Relaxed point defects in GeLi2Br2I2 (R-3m)

Each is one defect in a periodic cell, named by the atoms that it adds and removes. Nearby atoms may have rearranged, and its site needn't be the most stable one. Unless it was free, the lattice is the bulk crystal's, which may come from another functional.

Br in place of one Ge atom (Br15Ge6I14Li14, charge -1), loosely relaxed in r2SCAN+rVV10:
49
Lattice="-10.6195 -3.6787 0 -8.4956 7.3574 0 -2.1239 -1.2262 -13.2004" pbc="T T T"
Ge -8.485 2.624 -13.166
Ge -10.731 -1.447 -13.147
Ge -17.057 2.474 -13.101
Ge -6.447 -1.122 -12.879
Ge -12.587 2.32 -12.842
I -10.656 -3.717 -11.414
I -4.3 0.114 -11.405
I -8.415 -0.029 -11.335
I -16.983 0.104 -11.343
I -14.811 3.779 -11.272
I -12.774 -0.077 -11.239
I -10.559 3.576 -11.184
Li -4.254 0.025 -8.638
Br -10.595 6.175 -8.159
Br -10.569 -1.167 -8.089
Br -16.913 2.44 -8.086
Br -12.716 2.418 -8.06
Br -8.399 2.44 -8.098
Br -14.827 -1.23 -8.026
Br -6.334 -1.222 -8.038
Li -10.544 -3.648 -7.852
Li -10.566 3.674 -7.85
Li -8.441 0.013 -7.663
Li -14.806 3.681 -7.711
Li -6.315 3.688 -7.673
Li -12.707 -0.012 -7.647
Li -10.543 6.145 -5.615
Li -6.39 -1.26 -5.473
Li -14.836 -1.208 -5.455
Li -10.573 -1.21 -5.468
Li -12.674 2.439 -5.461
Li -16.909 2.45 -5.481
Li -8.432 2.453 -5.507
Br -10.517 -3.659 -5.189
Br -10.546 3.67 -5.21
Br -4.285 0.002 -5.116
Br -14.793 3.673 -5.053
Br -12.71 -0.019 -5.026
Br -8.463 0.018 -5.044
Br -6.331 3.685 -5.042
I -2.759 -0.741 -2.718
I -6.525 -1.215 -1.665
I -16.813 2.438 -1.667
I -10.664 -1.214 -1.643
I -8.482 2.509 -1.586
I -12.649 2.557 -1.614
I -4.295 2.553 -1.625
Br -9.781 6.083 -0.737
Ge -12.719 0.076 -0.014

Br in place of one Ge atom (Br15Ge6I14Li14, charge -3), loosely relaxed in r2SCAN+rVV10:
49
Lattice="-10.6195 -3.6787 0 -8.4956 7.3574 0 -2.1239 -1.2262 -13.2004" pbc="T T T"
Ge -17.086 2.549 -13.167
Ge -5.61 -1.15 -13.093
Ge -8.563 2.517 -13.008
I -10.484 -3.537 -11.47
I -12.772 -0.138 -11.491
I -8.661 -0.018 -11.491
I -17.108 0.251 -11.466
I -14.74 3.64 -11.483
I -10.614 3.581 -11.419
I -5.113 0.535 -10.751
Li -10.512 3.642 -8.397
Br -17.02 2.486 -8.27
Br -8.323 2.385 -8.206
Br -10.589 6.149 -8.16
Br -10.61 -1.241 -8.059
Li -4.308 0.021 -8.069
Br -12.741 2.46 -8.147
Br -6.381 -1.471 -7.952
Br -14.84 -1.079 -7.967
Li -8.431 -0.094 -7.832
Li -10.572 -3.693 -7.678
Li -12.676 0.029 -7.721
Li -16.965 0.135 -7.703
Li -14.937 3.481 -7.575
Li -8.404 2.433 -5.636
Li -12.66 2.474 -5.546
Li -10.626 6.048 -5.454
Li -14.864 -1.206 -5.388
Li -6.31 -1.326 -5.345
Br -10.512 3.579 -5.31
Li -10.586 -1.2 -5.154
Br -8.386 0.021 -5.217
Br -4.231 0.007 -5.234
Br -10.605 -3.719 -5.101
Br -12.748 0.057 -5.135
Br -6.378 3.732 -5.078
Br -14.829 3.548 -4.997
Li -16.998 2.449 -4.296
I -10.432 -0.799 -2.249
I -11 5.639 -2.163
I -6.383 -1.115 -1.785
I -4.094 2.315 -1.791
I -8.396 2.537 -1.789
I -12.803 2.24 -1.674
I -17.068 2.513 -1.61
Ge -12.35 -0.54 -0.198
Ge -10.745 3.563 -0.226
Ge -8.377 -0.004 -0.065
Br -0.954 0.528 -0.013

Br in place of one Ge atom (Br15Ge6I14Li14, charge -2, atomic moments summing to 0.7 μB), loosely relaxed in r2SCAN+rVV10:
49
Lattice="-10.6195 -3.6787 0 -8.4956 7.3574 0 -2.1239 -1.2262 -13.2004" pbc="T T T"
Ge -8.606 2.588 -13.188
Br -3.204 -0.715 -12.961
I -10.499 -3.512 -11.592
I -8.612 -0.035 -11.586
I -12.739 -0.196 -11.484
I -17.219 0.372 -11.483
I -10.641 3.479 -11.52
I -14.742 3.586 -11.522
I -5.371 0.651 -10.799
Br -16.993 2.479 -8.267
Br -8.354 2.434 -8.177
Br -10.59 6.184 -8.241
Br -10.563 -1.241 -8.088
Br -12.713 2.468 -8.105
Br -6.368 -1.455 -7.993
Br -14.791 -1.062 -7.956
Li -4.317 0.064 -8.045
Li -10.528 3.685 -7.931
Li -8.401 -0.044 -7.793
Li -10.544 -3.705 -7.7
Li -12.627 0.041 -7.663
Li -16.941 0.132 -7.65
Li -14.922 3.491 -7.547
Li -8.399 2.448 -5.568
Li -10.611 6.132 -5.616
Li -12.659 2.464 -5.467
Li -6.307 -1.311 -5.426
Li -14.788 -1.201 -5.375
Li -10.522 -1.24 -5.447
Br -10.518 3.67 -5.275
Br -8.392 0.02 -5.185
Br -4.219 -0.002 -5.224
Br -10.596 -3.717 -5.109
Br -12.629 0.026 -5.069
Br -6.329 3.711 -5.053
Br -14.828 3.582 -4.978
Li -16.984 2.437 -4.408
I -10.388 -0.859 -2.098
I -11.036 5.61 -2.105
I -6.376 -1.02 -1.78
I -4.012 2.264 -1.83
I -8.444 2.526 -1.846
I -17.112 2.542 -1.655
I -12.837 2.161 -1.648
Ge -10.726 3.497 -0.157
Ge -12.384 -0.632 -0.067
Ge -8.393 -0.029 -0.076
Ge -14.898 3.715 -0.063
Ge -3.598 -0.042 -0.016

I in place of one Li atom (Br14Ge7I15Li13, charge -2), relaxed in r2SCAN+rVV10:
49
Lattice="-10.6195 -3.6787 0 -8.4956 7.3574 0 -2.1239 -1.2262 -13.2004" pbc="T T T"
Ge -10.484 -1.291 -13.169
Ge -6.181 -1.332 -13.169
Ge -16.855 2.417 -13.161
Ge -14.79 -1.249 -13.147
Ge -8.375 2.412 -13.149
I -10.485 -3.657 -11.496
I -8.373 -0.053 -11.453
I -4.132 -0.075 -11.452
I -10.484 3.585 -11.474
I -16.871 -0.09 -11.351
I -12.538 0.021 -11.426
I -14.711 3.665 -11.427
Br -10.293 5.956 -8.737
Br -10.869 -1.281 -8.259
Br -16.871 2.706 -8.301
Br -6.365 -1.111 -8.228
Br -14.948 -1.324 -8.127
Li -3.934 -0.243 -7.985
Br -8.507 2.45 -8.022
Br -12.585 2.563 -7.996
Li -8.663 -0.059 -7.766
Li -17.051 0.173 -7.794
Li -12.908 0.077 -7.653
Li -10.702 -3.749 -7.621
Li -14.696 3.835 -7.611
Li -10.544 4.132 -6.982
Li -10.962 -1.402 -5.654
Li -16.936 2.834 -5.728
Li -6.235 -1.052 -5.489
I -3.49 -1.03 -5.47
Li -4.531 2.382 -5.535
Li -8.113 2.09 -5.352
Li -12.656 2.431 -5.395
Br -8.794 -0.456 -5.306
Br -6.39 4.168 -5.308
Br -10.603 -3.729 -5.111
Br -12.976 -0.077 -5.068
Br -14.802 3.741 -5.029
Br -10.363 3.008 -4.723
Br -6.047 1.07 -4.155
I -6.224 -1.415 -1.669
I -10.515 -1.282 -1.717
I -16.86 2.41 -1.718
I -12.653 2.361 -1.694
I -8.347 2.457 -1.685
I -10.47 6.1 -1.746
I -4.022 2.451 -1.638
Ge -18.997 3.623 -0.036
Ge -10.413 3.608 -0.002

I in place of one Li atom (Br14Ge7I15Li13, charge -1, atomic moments summing to 0.7 μB), relaxed in r2SCAN+rVV10:
49
Lattice="-10.6195 -3.6787 0 -8.4956 7.3574 0 -2.1239 -1.2262 -13.2004" pbc="T T T"
Ge -21.097 2.388 -13.194
Ge -14.738 -1.251 -13.139
Ge -10.487 -1.295 -13.145
Ge -6.186 -1.32 -13.141
Ge -16.869 2.386 -13.145
Ge -8.352 2.388 -13.14
I -10.477 3.586 -11.466
I -10.477 -3.712 -11.448
I -16.877 -0.095 -11.36
I -8.361 -0.068 -11.422
I -4.117 -0.065 -11.42
I -12.547 0.002 -11.403
I -14.671 3.627 -11.431
Br -10.442 5.935 -8.511
Br -16.888 2.635 -8.25
Br -10.83 -1.341 -8.217
Br -14.947 -1.262 -8.107
Br -6.384 -1.143 -8.139
Br -8.439 2.376 -8.096
Br -12.612 2.492 -8.064
Li -4.043 -0.13 -8.005
Li -17.045 0.156 -7.76
Li -8.683 -0.1 -7.741
Li -12.848 0.035 -7.668
Li -14.715 3.765 -7.674
Li -10.695 -3.805 -7.598
Li -10.456 3.726 -7.393
Li -16.911 2.766 -5.676
Li -10.937 -1.41 -5.622
Li -6.488 -1.141 -5.562
Li -4.479 2.577 -5.56
Li -8.288 2.255 -5.424
Li -12.62 2.456 -5.434
I -3.464 -0.634 -5.329
Br -8.866 -0.234 -5.211
Br -6.46 4.091 -5.224
Br -10.567 -3.733 -5.087
Br -12.915 -0.018 -5.066
Br -14.758 3.76 -5.07
Br -10.429 3.417 -4.922
Br -5.816 0.922 -4.325
I -10.504 -1.288 -1.693
I -16.848 2.393 -1.702
I -12.63 2.367 -1.703
I -8.315 2.372 -1.73
I -10.465 6.081 -1.702
I -6.238 -1.403 -1.636
I -4.019 2.429 -1.627
Ge -10.435 3.605 -0.005

I in place of one Ge atom (Br14Ge6I15Li14, charge +1), loosely relaxed in r2SCAN+rVV10:
49
Lattice="-10.6195 -3.6787 0 -8.4956 7.3574 0 -2.1239 -1.2262 -13.2004" pbc="T T T"
Ge -16.908 2.444 -13.097
Ge -8.474 2.332 -12.981
Ge -12.61 2.375 -12.934
I -12.803 -0.051 -11.505
I -8.348 -0.099 -11.464
I -4.217 0.006 -11.528
I -10.763 -3.681 -11.399
I -16.935 0.041 -11.428
I -14.842 3.675 -11.433
I -10.562 3.086 -11.114
Br -14.879 -1.265 -8.159
Br -10.603 -1.214 -8.195
Br -6.334 -1.225 -8.156
Br -17.025 2.481 -8.171
Br -12.79 2.45 -8.103
Br -8.466 2.467 -8.093
Br -10.62 6.096 -8.136
Li -10.649 -3.661 -7.659
Li -12.758 -0.015 -7.704
Li -8.463 0.004 -7.688
Li -14.9 3.69 -7.669
Li -6.349 3.705 -7.675
Li -4.221 -0.021 -7.631
Li -10.634 3.646 -7.649
Li -10.606 -1.192 -5.562
Li -17.02 2.475 -5.579
Li -10.592 6.115 -5.55
Li -14.891 -1.251 -5.534
Li -6.341 -1.236 -5.541
Li -12.777 2.449 -5.524
Li -8.483 2.468 -5.507
Br -10.621 -3.642 -5.074
Br -12.774 -0.013 -5.118
Br -8.451 0.004 -5.108
Br -14.907 3.678 -5.056
Br -6.363 3.719 -5.051
Br -4.215 -0.027 -5.04
Br -10.637 3.668 -5.018
I -10.675 -0.636 -2.093
I -6.41 -1.222 -1.767
I -4.306 2.416 -1.779
I -10.473 6.137 -1.808
I -17.028 2.449 -1.669
I -8.434 2.5 -1.699
I -12.897 2.555 -1.738
Ge -8.627 0.083 -0.276
Ge -12.769 0.128 -0.233
Ge -4.331 0.006 -0.125
I -10.615 -3.677 -0.016

I in place of one Ge atom (Br14Ge6I15Li14, charge -1), loosely relaxed in r2SCAN+rVV10:
49
Lattice="-10.6195 -3.6787 0 -8.4956 7.3574 0 -2.1239 -1.2262 -13.2004" pbc="T T T"
Ge -12.69 2.516 -13.181
Ge -8.645 2.406 -12.968
Ge -16.923 2.508 -12.992
Ge -14.992 -1.253 -12.93
Ge -10.533 -1.313 -12.87
I -4.095 0.023 -11.511
I -10.613 3.79 -11.489
I -8.588 -0.089 -11.276
I -12.741 -0.046 -11.325
I -14.85 3.597 -11.342
I -10.526 -3.616 -11.237
I -17.074 0.061 -11.238
Br -14.912 -1.272 -8.156
Br -10.663 6.072 -8.177
Br -10.674 -1.197 -8.081
Br -6.416 -1.243 -8.118
Br -16.97 2.418 -8.068
Br -8.53 2.389 -8.107
Br -12.787 2.486 -8.12
Li -10.641 -3.691 -7.893
Li -12.817 0.02 -7.81
Li -4.273 -0.039 -7.785
Li -6.41 3.638 -7.75
Li -8.537 -0.044 -7.665
Li -10.634 3.636 -7.744
Li -14.899 3.684 -7.654
Li -4.296 2.398 -5.582
Li -10.672 6.068 -5.576
Li -10.714 -1.245 -5.509
Li -6.397 -1.236 -5.502
Li -17.027 2.406 -5.482
Li -8.531 2.388 -5.51
Li -12.788 2.464 -5.517
Br -10.697 -3.73 -5.248
Br -12.86 0.015 -5.175
Br -4.269 -0.032 -5.119
Br -10.637 3.629 -5.087
Br -6.409 3.6 -5.126
Br -8.54 -0.059 -5.048
Br -14.91 3.682 -5.048
I -10.969 -0.465 -1.938
I -16.583 1.935 -1.852
I -9.667 -2.994 -1.756
I -10.766 6.026 -1.732
I -6.3 -1.201 -1.59
I -4.22 2.304 -1.633
I -8.454 2.508 -1.633
I -12.775 2.562 -1.636
Ge -4.061 -0.032 -0.017

I in place of one Ge atom (Br14Ge6I15Li14, charge -3), relaxed in r2SCAN+rVV10:
49
Lattice="-10.6195 -3.6787 0 -8.4956 7.3574 0 -2.1239 -1.2262 -13.2004" pbc="T T T"
Ge -8.599 2.343 -13.197
Ge -6.285 -1.297 -13.063
Ge -12.696 2.517 -13.135
Ge -10.84 -1.896 -12.949
I -17.064 0.069 -11.462
I -8.539 0.122 -11.535
I -12.846 -0.169 -11.432
I -4.453 0.092 -11.401
I -14.655 3.616 -11.35
I -10.605 3.436 -11.3
I -9.749 -3.162 -10.644
Br -14.933 -1.268 -8.173
Br -6.456 -1.197 -8.198
Li -4.241 -0.062 -8.198
Br -10.53 6.145 -8.201
Br -8.508 2.377 -8.13
Br -12.756 2.465 -8.122
Li -10.602 3.665 -8.143
Li -10.519 -3.567 -7.89
Li -14.88 3.704 -7.853
Br -10.792 -1.069 -7.779
Br -16.929 2.351 -7.847
Li -8.585 -0.043 -7.697
Li -12.926 0.062 -7.671
Li -6.421 3.602 -7.733
Li -6.328 -1.144 -5.622
Li -4.335 2.338 -5.584
Li -10.542 6.113 -5.622
Li -8.581 2.386 -5.519
Li -12.747 2.531 -5.538
Br -4.175 -0.067 -5.23
Br -6.443 3.5 -5.163
Br -10.618 3.688 -5.178
Br -14.793 3.823 -5.207
Br -10.618 -3.668 -5.092
Br -8.456 -0.031 -5.111
Br -13.057 0.127 -5.104
Li -16.92 2.411 -5.148
Li -10.789 -1.132 -5.025
I -16.437 1.998 -2.332
I -10.848 -0.592 -2.173
I -6.542 -1.294 -1.746
I -4.279 2.215 -1.722
I -8.476 2.483 -1.733
I -12.789 2.63 -1.625
I -10.691 6.059 -1.645
Ge -15.443 3.568 -0.23
Ge -12.804 0.132 -0.145
I -9.732 -3.249 -0.006

I in place of one Ge atom (Br14Ge6I15Li14, charge -2, atomic moments summing to 0.7 μB), loosely relaxed in r2SCAN+rVV10:
49
Lattice="-10.6195 -3.6787 0 -8.4956 7.3574 0 -2.1239 -1.2262 -13.2004" pbc="T T T"
Ge -6.237 -1.274 -13.189
Ge -12.759 2.547 -13.154
Ge -8.614 2.322 -13.136
I -11.622 -4.335 -12.769
I -8.512 0.059 -11.566
I -12.849 -0.191 -11.527
I -17.08 0.062 -11.534
I -4.466 0.103 -11.481
I -10.651 3.374 -11.358
I -14.703 3.631 -11.437
I -9.904 -3.201 -10.543
Br -14.91 -1.268 -8.161
Br -6.443 -1.221 -8.181
Br -8.499 2.419 -8.158
Br -10.586 6.12 -8.196
Br -12.778 2.477 -8.124
Li -4.252 -0.055 -7.891
Li -10.622 3.662 -7.858
Li -10.553 -3.601 -7.829
Br -10.748 -1.033 -7.809
Br -16.907 2.328 -7.831
Li -8.54 -0.001 -7.686
Li -12.902 0.071 -7.651
Li -6.395 3.591 -7.666
Li -14.883 3.699 -7.715
Li -6.354 -1.174 -5.567
Li -8.559 2.406 -5.56
Li -10.562 6.114 -5.598
Li -4.309 2.361 -5.547
Li -12.755 2.51 -5.515
Li -10.73 -1.136 -5.187
Br -4.198 -0.061 -5.19
Li -16.943 2.398 -5.201
Br -10.614 3.675 -5.152
Br -10.634 -3.665 -5.103
Br -8.455 0.005 -5.107
Br -12.982 0.096 -5.08
Br -6.432 3.502 -5.11
Br -14.807 3.786 -5.147
I -16.709 2.129 -2.264
I -10.838 -0.855 -2.137
I -6.53 -1.285 -1.899
I -8.476 2.317 -1.776
I -4.256 2.264 -1.809
I -12.841 2.545 -1.772
I -10.519 6.105 -1.651
Ge -15.252 3.556 -0.42
Ge -8.794 -0.253 -0.303
Ge -12.882 0.033 -0.058

Li in place of one Br atom (Br13Ge7I14Li15, charge +2), relaxed in r2SCAN+rVV10:
49
Lattice="-10.6195 -3.6787 0 -8.4956 7.3574 0 -2.1239 -1.2262 -13.2004" pbc="T T T"
Ge -12.73 -4.876 -13.178
I -10.646 -3.715 -11.454
I -17.014 -0.004 -11.512
I -12.765 -0.01 -11.485
I -8.497 -0.012 -11.495
I -14.981 3.626 -11.534
I -4.227 -0.037 -11.397
I -10.647 3.702 -11.39
Li -13.049 4.707 -9.922
Br -6.162 -1.349 -8.259
Br -14.757 -1.045 -8.155
Br -10.555 -1.049 -8.227
Br -8.251 2.376 -8.178
Br -12.71 2.695 -8.213
Br -16.904 2.491 -8.133
Li -10.338 -3.432 -7.782
Li -8.311 -0.077 -7.736
Li -12.656 0.194 -7.708
Li -10.402 3.369 -7.72
Li -16.896 0.075 -7.604
Li -4.498 0.311 -7.619
Li -14.871 3.672 -7.427
Li -10.563 -1.131 -5.577
Li -14.737 -1.073 -5.488
Li -8.346 2.409 -5.508
Li -17.021 2.472 -5.445
Br -10.675 -3.611 -5.292
Br -10.445 3.825 -5.268
Br -4.11 0.078 -5.185
Li -12.616 2.621 -5.211
Br -8.369 -0.05 -5.147
Br -12.619 0.164 -5.121
Br -6.297 3.706 -5.025
Li -6.219 -1.222 -4.944
Br -14.847 3.664 -4.945
Li -10.547 6.204 -4.508
I -10.643 -1.251 -1.753
I -6.384 -1.216 -1.764
I -17.043 2.418 -1.763
I -8.526 2.418 -1.753
I -12.723 2.386 -1.739
I -4.298 2.465 -1.731
I -10.648 6.095 -1.712
Ge -15.018 3.557 -0.092
Ge -12.743 0.034 -0.03
Ge -8.544 0.013 -0.027
Ge -4.368 -0.009 -0.023
Ge -10.624 3.576 -0.011
Ge -6.319 3.609 -0.033

Li in place of one I atom (Br14Ge7I13Li15, charge +2), loosely relaxed in r2SCAN+rVV10:
49
Lattice="-10.6195 -3.6787 0 -8.4956 7.3574 0 -2.1239 -1.2262 -13.2004" pbc="T T T"
Ge -14.958 -1.436 -13.139
Ge -16.923 2.244 -13.144
Ge -12.783 2.205 -13.119
Ge -8.579 2.486 -13.128
Ge -6.461 -1.409 -13.041
Ge -10.579 6.027 -12.997
I -10.764 -3.868 -11.412
I -8.368 -0.293 -11.428
I -17.018 -0.117 -11.418
I -12.737 0.072 -11.438
I -14.932 3.503 -11.351
I -10.577 3.511 -11.355
I -4.261 -0.103 -11.35
Br -10.569 -1.171 -8.155
Br -14.906 -1.16 -8.147
Br -8.483 2.436 -8.108
Br -10.615 6.078 -8.115
Br -6.273 -1.223 -8.02
Br -12.774 2.445 -8.035
Br -17.057 2.561 -8.02
Li -12.738 -0.006 -7.756
Li -4.18 0.062 -7.756
Li -10.699 -3.612 -7.696
Li -6.434 3.777 -7.654
Li -8.389 0.006 -7.622
Li -10.62 3.611 -7.621
Li -14.88 3.692 -7.566
Li -14.992 -1.126 -5.633
Li -10.499 -1.133 -5.624
Li -10.626 6.008 -5.606
Li -8.489 2.448 -5.51
Li -6.286 -1.22 -5.424
Li -17.044 2.528 -5.423
Li -12.764 2.46 -5.443
Br -10.78 -3.578 -4.96
Br -12.742 -0.095 -5.029
Br -8.423 0.005 -5.006
Br -4.099 0.102 -4.973
Br -10.619 3.642 -4.969
Br -6.421 3.74 -5.016
Br -14.877 3.682 -4.947
Li -12.769 -2.303 -3.715
I -10.622 -1.351 -1.668
I -6.409 -1.329 -1.706
I -17.015 2.261 -1.669
I -12.765 2.325 -1.663
I -8.51 2.278 -1.692
I -4.176 2.311 -1.695
Ge -8.435 -0.097 -0.095

Li in place of one I atom (Br14Ge7I13Li15, charge +1, atomic moments summing to 0.4 μB), loosely relaxed in r2SCAN+rVV10:
49
Lattice="-10.6195 -3.6787 0 -8.4956 7.3574 0 -2.1239 -1.2262 -13.2004" pbc="T T T"
Ge -8.564 2.323 -13.097
Ge -12.797 2.38 -13.06
Ge -10.796 6.03 -13.052
I -10.791 -3.843 -11.488
I -17.027 -0.079 -11.418
I -8.528 -0.112 -11.438
I -12.729 0.085 -11.449
I -10.615 3.564 -11.359
I -4.292 -0.135 -11.337
I -14.86 3.612 -11.347
Br -14.913 -1.197 -8.149
Br -10.581 -1.203 -8.146
Br -8.497 2.446 -8.082
Br -10.618 6.06 -8.124
Br -6.29 -1.222 -7.992
Br -12.781 2.428 -8.008
Br -17.033 2.543 -8.022
Li -10.685 -3.643 -7.75
Li -12.744 -0.029 -7.804
Li -4.184 0.034 -7.755
Li -8.418 0.005 -7.654
Li -6.427 3.76 -7.67
Li -10.636 3.601 -7.616
Li -14.876 3.692 -7.545
Li -14.976 -1.155 -5.615
Li -10.512 -1.168 -5.615
Li -10.622 6.008 -5.607
Li -8.493 2.442 -5.467
Li -6.287 -1.216 -5.357
Li -12.768 2.419 -5.391
Li -17.047 2.519 -5.383
Br -10.781 -3.606 -4.97
Br -12.74 -0.122 -5.041
Br -8.445 -0.007 -5.006
Br -4.086 0.084 -4.953
Br -10.63 3.644 -4.956
Br -6.406 3.724 -5.027
Br -14.875 3.674 -4.944
Li -12.75 -2.29 -3.563
I -10.756 -1.389 -1.708
I -17.033 2.326 -1.678
I -12.799 2.309 -1.69
I -8.489 2.345 -1.692
I -4.213 2.297 -1.681
I -6.309 -1.328 -1.643
Ge -3.71 -0.478 -0.037
Ge -12.84 -0.067 -0.038
Ge -8.284 -0.022 -0.003
Ge -15.012 3.513 -0.028

Ge in place of one Br atom (Br13Ge8I14Li14, charge +3), loosely relaxed in r2SCAN+rVV10:
49
Lattice="-10.6195 -3.6787 0 -8.4956 7.3574 0 -2.1239 -1.2262 -13.2004" pbc="T T T"
Ge -16.951 2.353 -13.194
Ge -12.847 2.459 -13.174
I -16.93 -0.033 -11.487
I -8.505 0.014 -11.49
I -12.747 0.072 -11.484
I -14.932 3.659 -11.472
I -10.692 -3.728 -11.3
I -4.159 -0.024 -11.331
I -10.628 3.794 -11.303
Ge -10.625 6.148 -9.925
Br -6.442 -1.319 -8.156
Br -8.364 2.416 -8.153
Br -14.814 -1.184 -8.139
Br -10.673 -1.096 -8.145
Br -16.999 2.399 -8.133
Br -12.787 2.501 -8.146
Li -10.256 -3.402 -7.557
Li -8.492 -0.013 -7.614
Li -12.776 0.084 -7.558
Li -4.654 0.195 -7.569
Li -10.558 3.232 -7.563
Li -14.915 3.628 -7.565
Li -6.306 3.673 -7.558
Li -6.4 -1.292 -5.471
Li -14.807 -1.219 -5.461
Li -10.662 -1.141 -5.461
Li -8.407 2.415 -5.472
Li -12.775 2.517 -5.503
Li -17.018 2.397 -5.449
Br -10.658 -3.65 -5.133
Br -4.232 -0.041 -5.143
Br -10.573 3.674 -5.122
Br -8.485 -0.023 -5.031
Br -12.757 0.084 -4.979
Br -14.906 3.647 -4.985
Br -6.327 3.642 -4.989
Li -10.609 6.115 -4.712
I -10.621 -1.227 -1.839
I -17.003 2.444 -1.825
I -10.625 6.145 -1.792
I -6.365 -1.237 -1.729
I -12.736 2.446 -1.694
I -8.536 2.411 -1.729
I -4.287 2.468 -1.726
Ge -10.582 -3.648 -0.373
Ge -8.542 0.178 -0.057
Ge -6.211 3.62 -0.054
Ge -4.446 -0.089 -0.032
Ge -12.689 0.06 -0.023

Ge in place of one Br atom (Br13Ge8I14Li14, charge +2, atomic moments summing to 0.6 μB), loosely relaxed in r2SCAN+rVV10:
49
Lattice="-10.6195 -3.6787 0 -8.4956 7.3574 0 -2.1239 -1.2262 -13.2004" pbc="T T T"
Ge -14.942 -1.156 -13.197
Ge -6.52 -1.229 -13.196
Ge -16.863 2.48 -13.162
Ge -12.764 2.304 -13.131
I -8.522 0.024 -11.456
I -16.999 0.051 -11.471
I -12.791 -0.057 -11.444
I -14.813 3.651 -11.444
I -10.289 -3.493 -11.298
I -4.537 0.177 -11.291
I -10.606 3.292 -11.272
Ge -10.586 6.108 -10.808
Br -6.461 -1.294 -8.124
Br -14.827 -1.155 -8.107
Br -10.661 -1.113 -8.106
Br -16.995 2.401 -8.094
Br -8.394 2.431 -8.094
Br -12.799 2.497 -8.091
Li -4.546 0.152 -7.7
Li -10.372 -3.483 -7.627
Li -8.504 0.003 -7.584
Li -12.761 0.078 -7.552
Li -10.584 3.377 -7.617
Li -14.922 3.651 -7.559
Li -6.325 3.674 -7.545
Li -6.382 -1.257 -5.464
Li -14.817 -1.229 -5.452
Li -10.644 -1.176 -5.45
Li -17.017 2.41 -5.443
Li -8.442 2.437 -5.434
Li -12.778 2.504 -5.448
Br -4.18 -0.059 -5.224
Br -10.675 -3.677 -5.148
Br -10.592 3.723 -5.139
Br -8.49 -0.012 -5.008
Br -12.743 0.054 -4.976
Br -14.916 3.669 -4.978
Br -6.332 3.653 -4.971
Li -10.605 6.127 -4.55
I -6.378 -1.205 -1.754
I -12.724 2.45 -1.755
I -8.499 2.426 -1.753
I -10.622 -1.187 -1.747
I -4.266 2.411 -1.744
I -17.011 2.479 -1.707
I -10.663 6.094 -1.688
Ge -10.613 -3.643 -0.338
Ge -8.474 0.092 -0.034
Ge -6.313 3.616 -0.025

Ge in place of one I atom (Br14Ge8I13Li14, charge +1), loosely relaxed in r2SCAN+rVV10:
49
Lattice="-10.6195 -3.6787 0 -8.4956 7.3574 0 -2.1239 -1.2262 -13.2004" pbc="T T T"
Ge -12.992 -4.63 -13.073
Ge -10.642 -1.352 -13.15
Ge -14.849 -1.123 -13.116
I -14.695 3.845 -11.652
I -8.454 0.008 -11.558
I -10.355 -3.65 -11.465
I -17.007 0.091 -11.504
I -10.758 3.738 -11.502
I -4.406 0.147 -11.402
I -12.69 -0.499 -11.246
Br -12.747 2.448 -8.18
Br -16.965 2.471 -8.168
Br -8.529 2.467 -8.208
Br -10.608 6.158 -8.2
Br -14.906 -1.225 -8.121
Br -10.565 -1.223 -8.132
Br -6.348 -1.22 -8.147
Li -10.599 -3.672 -7.675
Li -12.737 -0.017 -7.716
Li -8.461 0.019 -7.669
Li -14.849 3.688 -7.664
Li -10.642 3.701 -7.686
Li -6.402 3.695 -7.697
Li -4.234 0.008 -7.648
Li -12.735 2.443 -5.573
Li -16.986 2.46 -5.551
Li -8.517 2.462 -5.58
Li -10.606 6.142 -5.596
Li -14.883 -1.223 -5.544
Li -10.601 -1.23 -5.546
Li -6.349 -1.222 -5.526
Br -10.624 -3.687 -5.063
Br -12.739 -0.014 -5.109
Br -8.482 0.014 -5.079
Br -14.86 3.674 -5.074
Br -10.624 3.709 -5.092
Br -6.398 3.687 -5.094
Br -4.21 -0.001 -5.039
I -12.723 2.437 -1.968
I -8.425 2.461 -1.909
I -10.724 -1.249 -1.758
I -6.334 -1.194 -1.813
I -4.311 2.626 -1.809
I -17.078 2.543 -1.746
Ge -10.59 3.072 -0.283
Ge -10.496 5.604 -0.285
Ge -4.35 0.284 -0.101
Ge -14.907 3.767 -0.145
Ge -6.359 3.863 -0.131

Ge in place of one I atom (Br14Ge8I13Li14, charge +3), loosely relaxed in r2SCAN+rVV10:
49
Lattice="-10.6195 -3.6787 0 -8.4956 7.3574 0 -2.1239 -1.2262 -13.2004" pbc="T T T"
Ge -14.976 -1.306 -13.194
Ge -12.681 4.879 -12.773
I -12.719 0.14 -11.567
I -10.585 -3.711 -11.529
I -16.999 0.02 -11.516
I -8.476 -0.008 -11.538
I -14.938 3.756 -11.429
I -4.314 -0.019 -11.321
I -10.655 3.717 -11.288
Br -10.627 -1.222 -8.253
Br -14.859 -1.224 -8.243
Br -6.374 -1.225 -8.173
Br -17 2.462 -8.222
Br -12.758 2.462 -8.176
Br -8.522 2.456 -8.249
Br -10.622 6.148 -8.158
Li -12.744 0.008 -7.658
Li -8.501 0.001 -7.67
Li -6.38 3.678 -7.7
Li -10.626 -3.67 -7.637
Li -4.25 0.006 -7.623
Li -14.878 3.682 -7.634
Li -10.637 3.698 -7.625
Li -14.871 -1.229 -5.616
Li -10.621 -1.231 -5.623
Li -6.372 -1.228 -5.578
Li -17 2.448 -5.611
Li -12.744 2.449 -5.585
Li -8.512 2.453 -5.63
Li -10.62 6.14 -5.533
Br -8.51 0.005 -5.068
Br -6.383 3.67 -5.07
Br -10.609 -3.668 -5.039
Br -12.745 -0.016 -5.047
Br -4.256 0.015 -5.016
Br -14.877 3.667 -5.013
Br -10.62 3.675 -5.023
I -8.53 2.373 -1.857
I -10.614 -1.286 -1.793
I -6.399 -1.186 -1.826
I -12.723 2.336 -1.82
I -17.021 2.478 -1.8
I -4.341 2.528 -1.783
Ge -10.601 3.297 -0.29
Ge -4.57 0.189 -0.151
Ge -10.307 -3.489 -0.128
Ge -8.497 -0.007 -0.121
Ge -14.785 3.671 -0.056
Ge -6.373 3.799 -0.002
